Relaxed crystal structures

MnF4 (P4332), relaxed in r2SCAN+U:
{"group": "P4_332", "cell": {"a": 9.941}, "sites": [["Mn", "12d", 0.125, 0.3689, 0.8811], ["F", "24e", 0.3113, 0.4981, 0.4956], ["F", "24e", 0.6859, 0.4897, 0.4949]]}

MnF4 (I-42d), relaxed in r2SCAN+U:
{"group": "I-42d", "cell": {"a": 9.383, "c": 19.661}, "sites": [["Mn", "16e", 0.1583, 0.112, 0.0639], ["F", "8c", 0, 0, 0.0927], ["F", "16e", 0.1992, -0.025, 0], ["F", "8d", 0.092, 0.25, 0.125], ["F", "16e", 0.2616, 0.0319, 0.1238], ["F", "16e", 0.2884, 0.2216, 0.0337]]}

MnF4 (P43212), relaxed in r2SCAN+U:
{"group": "P4_32_12", "cell": {"a": 11.741, "c": 13.474}, "sites": [["Mn", "8b", 0.47, 0.2524, -0.016], ["Mn", "8b", 0.2231, 0.1974, 0.134], ["F", "8b", 0.3593, 0.2094, -0.1048], ["F", "8b", 0.3718, 0.2005, 0.0917], ["F", "8b", 0.5673, 0.2998, 0.086], ["F", "8b", 0.5526, 0.3105, -0.1065], ["F", "8b", 0.5315, 0.1208, -0.0192], ["F", "8b", 0.2272, 0.0539, 0.1513], ["F", "8b", 0.2613, 0.2326, 0.252], ["F", "4a", 0.395, 0.395, 0], ["F", "4a", 0.1755, 0.1755, 0]]}

MnF4 (Pna21), relaxed in r2SCAN+U:
{"group": "Pna2_1", "cell": {"a": 11.939, "b": 13.015, "c": 10.648}, "sites": [["Mn", "4a", -0.0715, -0.0186, 0.0187], ["Mn", "4a", -0.0559, 0.2533, 0.0968], ["Mn", "4a", 0.0276, 0.1645, -0.2088], ["Mn", "4a", 0.1954, 0.1037, 0.0663], ["F", "4a", -0.1033, 0.1138, 0.0868], ["F", "4a", 0.1511, 0.1382, -0.1004], ["F", "4a", -0.0419, 0.0437, -0.1327], ["F", "4a", 0.0883, 0.208, 0.1209], ["F", "4a", -0.0329, 0.2449, -0.0844], ["F", "4a", 0.0821, 0.0084, 0.0706], ["F", "4a", -0.0942, -0.0702, 0.1812], ["F", "4a", -0.2038, 0.2868, 0.0544], ["F", "4a", -0.2096, -0.0337, -0.0151], ["F", "4a", -0.0847, 0.2532, 0.2532], ["F", "4a", 0.0984, 0.2648, -0.2733], ["F", "4a", 0.2884, 0.0177, 0.0069], ["F", "4a", -0.0304, -0.1353, -0.0372], ["F", "4a", -0.0137, 0.3783, 0.0911], ["F", "4a", -0.089, 0.1779, -0.2999], ["F", "4a", 0.2283, 0.0826, 0.22]]}
